Relaxed structures from a DFT study of these cases:
- Mg on Al's site in Mo3Al (Pm-3n)
- Mg on Mo's site in Mo3Al (Pm-3n)

They can include metastable forms and reference structures, such as a clean host or a free molecule. Learned potentials proposed many of the starting structures, and made any amorphous part.

A periodic cell (Al53MgMo162), relaxed in r2SCAN:
216
Lattice="14.8408 0 0 0 14.8408 0 0 0 14.8408" pbc="T T T"
Mg 0 0 0
Al 4.952 0 0
Al 9.889 0 0
Mo 2.496 1.239 0
Mo 7.42 1.238 0
Mo 12.345 1.239 0
Mo 2.477 3.711 0
Mo 7.42 3.711 0
Mo 12.364 3.711 0
Al 4.947 4.947 0
Al 9.894 4.947 0
Al 0 4.952 0
Mo 2.474 6.184 0
Mo 7.42 6.184 0
Mo 12.367 6.184 0
Mo 2.474 8.657 0
Mo 7.42 8.657 0
Mo 12.367 8.657 0
Al 0 9.889 0
Al 4.947 9.894 0
Al 9.894 9.894 0
Mo 2.477 11.13 0
Mo 7.42 11.129 0
Mo 12.364 11.13 0
Mo 2.496 13.602 0
Mo 7.42 13.603 0
Mo 12.345 13.602 0
Mo 0 2.496 1.239
Mo 4.95 2.475 1.237
Mo 9.891 2.475 1.237
Mo 0 7.42 1.238
Mo 4.947 7.42 1.237
Mo 9.894 7.42 1.237
Mo 0 12.345 1.239
Mo 4.95 12.366 1.237
Mo 9.891 12.366 1.237
Mo 1.239 0 2.496
Mo 3.711 0 2.477
Mo 6.184 0 2.474
Mo 8.657 0 2.474
Mo 11.13 0 2.477
Mo 13.602 0 2.496
Al 2.474 2.474 2.474
Al 7.42 2.474 2.474
Al 12.367 2.474 2.474
Mo 3.711 4.948 2.474
Mo 6.184 4.947 2.474
Mo 8.657 4.947 2.474
Mo 11.13 4.948 2.474
Mo 1.237 4.95 2.475
Mo 13.603 4.95 2.475
Al 2.474 7.42 2.474
Al 7.42 7.42 2.474
Al 12.367 7.42 2.474
Mo 1.237 9.891 2.475
Mo 3.711 9.893 2.474
Mo 6.184 9.893 2.474
Mo 8.657 9.893 2.474
Mo 11.13 9.893 2.474
Mo 13.603 9.891 2.475
Al 2.474 12.367 2.474
Al 7.42 12.367 2.474
Al 12.367 12.367 2.474
Mo 0 2.477 3.711
Mo 4.948 2.474 3.711
Mo 9.893 2.474 3.711
Mo 0 7.42 3.711
Mo 4.947 7.42 3.71
Mo 9.894 7.42 3.71
Mo 0 12.364 3.711
Mo 4.948 12.367 3.711
Mo 9.893 12.367 3.711
Al 4.947 0 4.947
Al 9.894 0 4.947
Mo 7.42 1.237 4.947
Mo 2.474 3.711 4.948
Mo 7.42 3.71 4.947
Mo 12.367 3.711 4.948
Al 0 4.947 4.947
Al 4.947 4.947 4.947
Al 9.894 4.947 4.947
Mo 2.474 6.184 4.947
Mo 7.42 6.184 4.947
Mo 12.367 6.184 4.947
Mo 2.474 8.657 4.947
Mo 7.42 8.657 4.947
Mo 12.367 8.657 4.947
Al 0 9.894 4.947
Al 4.947 9.894 4.947
Al 9.894 9.894 4.947
Mo 2.474 11.13 4.948
Mo 7.42 11.131 4.947
Mo 12.367 11.13 4.948
Mo 7.42 13.604 4.947
Al 0 0 4.952
Mo 2.475 1.237 4.95
Mo 12.366 1.237 4.95
Mo 2.475 13.603 4.95
Mo 12.366 13.603 4.95
Mo 0 2.474 6.184
Mo 4.947 2.474 6.184
Mo 9.893 2.474 6.184
Mo 0 7.42 6.184
Mo 4.947 7.42 6.184
Mo 9.894 7.42 6.184
Mo 0 12.367 6.184
Mo 4.947 12.367 6.184
Mo 9.893 12.367 6.184
Mo 1.238 0 7.42
Mo 3.711 0 7.42
Mo 6.184 0 7.42
Mo 8.657 0 7.42
Mo 11.129 0 7.42
Mo 13.603 0 7.42
Al 2.474 2.474 7.42
Al 7.42 2.474 7.42
Al 12.367 2.474 7.42
Mo 1.237 4.947 7.42
Mo 3.71 4.947 7.42
Mo 6.184 4.947 7.42
Mo 8.657 4.947 7.42
Mo 11.131 4.947 7.42
Mo 13.604 4.947 7.42
Al 2.474 7.42 7.42
Al 7.42 7.42 7.42
Al 12.367 7.42 7.42
Mo 1.237 9.894 7.42
Mo 3.71 9.894 7.42
Mo 6.184 9.894 7.42
Mo 8.657 9.894 7.42
Mo 11.131 9.894 7.42
Mo 13.604 9.894 7.42
Al 2.474 12.367 7.42
Al 7.42 12.367 7.42
Al 12.367 12.367 7.42
Mo 0 2.474 8.657
Mo 4.947 2.474 8.657
Mo 9.893 2.474 8.657
Mo 0 7.42 8.657
Mo 4.947 7.42 8.657
Mo 9.894 7.42 8.657
Mo 0 12.367 8.657
Mo 4.947 12.367 8.657
Mo 9.893 12.367 8.657
Al 0 0 9.889
Al 4.947 0 9.894
Al 9.894 0 9.894
Mo 2.475 1.237 9.891
Mo 7.42 1.237 9.894
Mo 12.366 1.237 9.891
Mo 2.474 3.711 9.893
Mo 7.42 3.71 9.894
Mo 12.367 3.711 9.893
Al 0 4.947 9.894
Al 4.947 4.947 9.894
Al 9.894 4.947 9.894
Mo 2.474 6.184 9.893
Mo 7.42 6.184 9.894
Mo 12.367 6.184 9.893
Mo 2.474 8.657 9.893
Mo 7.42 8.657 9.894
Mo 12.367 8.657 9.893
Al 0 9.894 9.894
Al 4.947 9.894 9.894
Al 9.894 9.894 9.894
Mo 2.474 11.13 9.893
Mo 7.42 11.131 9.894
Mo 12.367 11.13 9.893
Mo 2.475 13.603 9.891
Mo 7.42 13.604 9.894
Mo 12.366 13.603 9.891
Mo 0 2.477 11.13
Mo 4.948 2.474 11.13
Mo 9.893 2.474 11.13
Mo 0 7.42 11.129
Mo 4.947 7.42 11.131
Mo 9.894 7.42 11.131
Mo 0 12.364 11.13
Mo 4.948 12.367 11.13
Mo 9.893 12.367 11.13
Mo 1.239 0 12.345
Mo 13.602 0 12.345
Mo 3.711 0 12.364
Mo 6.184 0 12.367
Mo 8.657 0 12.367
Mo 11.13 0 12.364
Al 2.474 2.474 12.367
Al 7.42 2.474 12.367
Al 12.367 2.474 12.367
Mo 3.711 4.948 12.367
Mo 6.184 4.947 12.367
Mo 8.657 4.947 12.367
Mo 11.13 4.948 12.367
Mo 1.237 4.95 12.366
Mo 13.603 4.95 12.366
Al 2.474 7.42 12.367
Al 7.42 7.42 12.367
Al 12.367 7.42 12.367
Mo 1.237 9.891 12.366
Mo 3.711 9.893 12.367
Mo 6.184 9.893 12.367
Mo 8.657 9.893 12.367
Mo 11.13 9.893 12.367
Mo 13.603 9.891 12.366
Al 2.474 12.367 12.367
Al 7.42 12.367 12.367
Al 12.367 12.367 12.367
Mo 0 2.496 13.602
Mo 4.95 2.475 13.603
Mo 9.891 2.475 13.603
Mo 0 7.42 13.603
Mo 4.947 7.42 13.604
Mo 9.894 7.42 13.604
Mo 0 12.345 13.602
Mo 4.95 12.366 13.603
Mo 9.891 12.366 13.603

A periodic cell (Al54MgMo161), relaxed in r2SCAN:
216
Lattice="14.8408 0 0 0 14.8408 0 0 0 14.8408" pbc="T T T"
Al 0 0 0.007
Mo 7.424 1.238 0.002
Mo 2.476 3.715 0.005
Mo 7.423 3.712 -0.001
Mo 12.363 3.712 -0.001
Al 0.001 4.948 -0.001
Al 4.949 4.948 -0.001
Al 9.894 4.947 0
Mo 7.422 6.185 -0.001
Mo 12.367 6.184 -0.001
Mo 7.422 8.656 -0.001
Mo 12.367 8.657 -0.001
Al 0.001 9.893 -0.001
Al 4.949 9.893 -0.001
Al 9.894 9.894 0
Mo 2.476 11.126 0.005
Mo 7.423 11.129 -0.001
Mo 12.363 11.129 -0.001
Mo 7.424 13.603 0.002
Mo 4.946 2.48 1.235
Mo 9.89 2.471 1.236
Mo 14.814 2.487 1.234
Mo 0.004 7.42 1.235
Mo 4.948 7.42 1.237
Mo 9.895 7.42 1.237
Mo 4.946 12.361 1.235
Mo 9.89 12.369 1.236
Mo 14.814 12.354 1.234
Mg 1.237 0 2.473
Mo 3.796 0 2.473
Mo 6.195 0 2.473
Mo 8.657 0 2.473
Mo 11.12 0 2.473
Mo 13.518 0 2.473
Al 2.474 2.467 2.473
Al 7.415 2.476 2.473
Al 12.351 2.479 2.473
Mo 1.237 4.945 2.473
Mo 3.711 4.942 2.473
Mo 8.656 4.947 2.473
Mo 13.606 4.945 2.473
Mo 6.184 4.952 2.473
Mo 11.13 4.952 2.473
Al 2.476 7.42 2.473
Al 7.422 7.42 2.473
Al 12.372 7.42 2.473
Mo 1.237 9.896 2.473
Mo 3.711 9.899 2.473
Mo 6.184 9.889 2.473
Mo 8.656 9.893 2.473
Mo 11.13 9.889 2.473
Mo 13.606 9.896 2.473
Al 2.474 12.374 2.473
Al 7.415 12.365 2.473
Al 12.351 12.362 2.473
Mo 4.946 2.48 3.712
Mo 9.89 2.471 3.711
Mo 14.814 2.487 3.713
Mo 0.004 7.42 3.712
Mo 4.948 7.42 3.71
Mo 9.895 7.42 3.71
Mo 4.946 12.361 3.712
Mo 9.89 12.369 3.711
Mo 14.814 12.354 3.713
Al 0 0 4.94
Al 9.899 0 4.95
Mo 7.424 1.238 4.945
Mo 2.476 3.715 4.942
Mo 7.423 3.712 4.948
Mo 12.363 3.712 4.948
Al 0.001 4.948 4.948
Al 4.949 4.948 4.948
Al 9.894 4.947 4.947
Mo 2.473 6.182 4.949
Mo 7.422 6.185 4.948
Mo 12.367 6.184 4.947
Mo 2.473 8.659 4.949
Mo 7.422 8.656 4.948
Mo 12.367 8.657 4.947
Al 0.001 9.893 4.948
Al 4.949 9.893 4.948
Al 9.894 9.894 4.947
Mo 2.476 11.126 4.942
Mo 7.423 11.129 4.948
Mo 12.363 11.129 4.948
Mo 7.424 13.603 4.945
Al 4.963 0 4.953
Mo 2.501 1.239 4.961
Mo 12.368 1.239 4.953
Mo 2.501 13.601 4.961
Mo 12.368 13.602 4.953
Mo 4.951 2.474 6.185
Mo 9.891 2.475 6.185
Mo 14.838 2.468 6.189
Mo 0 7.42 6.184
Mo 4.946 7.42 6.184
Mo 9.893 7.42 6.184
Mo 4.951 12.366 6.185
Mo 9.891 12.366 6.185
Mo 14.838 12.373 6.189
Mo 1.236 0 7.419
Mo 3.708 0 7.419
Mo 6.184 0 7.425
Mo 8.658 0 7.421
Mo 11.13 0 7.426
Mo 13.603 0 7.415
Al 2.473 2.475 7.422
Al 7.42 2.473 7.42
Al 12.365 2.475 7.422
Mo 1.237 4.946 7.419
Mo 3.71 4.949 7.421
Mo 6.184 4.946 7.42
Mo 8.657 4.947 7.42
Mo 11.13 4.947 7.42
Mo 13.604 4.948 7.422
Al 2.472 7.42 7.421
Al 7.42 7.42 7.421
Al 12.367 7.42 7.421
Mo 1.237 9.895 7.419
Mo 3.71 9.892 7.421
Mo 6.184 9.895 7.42
Mo 8.657 9.894 7.42
Mo 11.13 9.894 7.42
Mo 13.604 9.893 7.422
Al 2.473 12.366 7.422
Al 7.42 12.368 7.42
Al 12.365 12.366 7.422
Mo 0 2.476 8.655
Mo 4.947 2.474 8.657
Mo 9.893 2.474 8.658
Mo 0 7.42 8.657
Mo 4.947 7.42 8.657
Mo 9.895 7.42 8.657
Mo 0 12.365 8.655
Mo 4.947 12.367 8.657
Mo 9.893 12.366 8.658
Al 4.942 0 9.894
Al 9.893 0 9.894
Al 14.839 0 9.894
Mo 2.47 1.239 9.894
Mo 7.419 1.236 9.894
Mo 12.367 1.237 9.894
Mo 2.473 3.711 9.894
Mo 7.421 3.711 9.894
Mo 12.368 3.711 9.894
Al 0.001 4.948 9.894
Al 4.947 4.947 9.894
Al 9.894 4.948 9.894
Mo 2.474 6.184 9.894
Mo 7.42 6.183 9.894
Mo 12.367 6.184 9.894
Mo 2.474 8.657 9.894
Mo 7.42 8.657 9.894
Mo 12.367 8.657 9.894
Al 0.001 9.893 9.894
Al 4.947 9.894 9.894
Al 9.894 9.893 9.894
Mo 2.473 11.13 9.894
Mo 7.421 11.13 9.894
Mo 12.368 11.13 9.894
Mo 2.47 13.602 9.894
Mo 7.419 13.605 9.894
Mo 12.367 13.604 9.894
Mo 0 2.476 11.132
Mo 4.947 2.474 11.13
Mo 9.893 2.474 11.129
Mo 0 7.42 11.131
Mo 4.947 7.42 11.13
Mo 9.895 7.42 11.131
Mo 0 12.365 11.132
Mo 4.947 12.367 11.13
Mo 9.893 12.366 11.129
Mo 1.236 0 12.369
Mo 3.708 0 12.369
Mo 6.184 0 12.362
Mo 8.658 0 12.367
Mo 11.13 0 12.362
Mo 13.603 0 12.372
Al 2.473 2.475 12.366
Al 7.42 2.473 12.367
Al 12.365 2.475 12.366
Mo 1.237 4.946 12.368
Mo 3.71 4.949 12.366
Mo 6.184 4.946 12.367
Mo 8.657 4.947 12.367
Mo 11.13 4.947 12.368
Mo 13.604 4.948 12.365
Al 2.472 7.42 12.366
Al 7.42 7.42 12.367
Al 12.367 7.42 12.367
Mo 1.237 9.895 12.368
Mo 3.71 9.892 12.366
Mo 6.184 9.895 12.367
Mo 8.657 9.894 12.367
Mo 11.13 9.894 12.368
Mo 13.604 9.893 12.365
Al 2.473 12.366 12.366
Al 7.42 12.368 12.367
Al 12.365 12.366 12.366
Mo 4.951 2.474 13.603
Mo 9.891 2.475 13.603
Mo 14.838 2.468 13.599
Mo 0 7.42 13.603
Mo 4.946 7.42 13.603
Mo 9.893 7.42 13.604
Mo 4.951 12.366 13.603
Mo 9.891 12.366 13.603
Mo 14.838 12.373 13.599
Al 4.963 0 14.835
Al 9.899 0 14.838
Mo 2.501 1.239 14.827
Mo 12.368 1.239 14.834
Mo 2.473 6.182 14.839
Mo 2.473 8.659 14.839
Mo 2.501 13.601 14.827
Mo 12.368 13.602 14.834
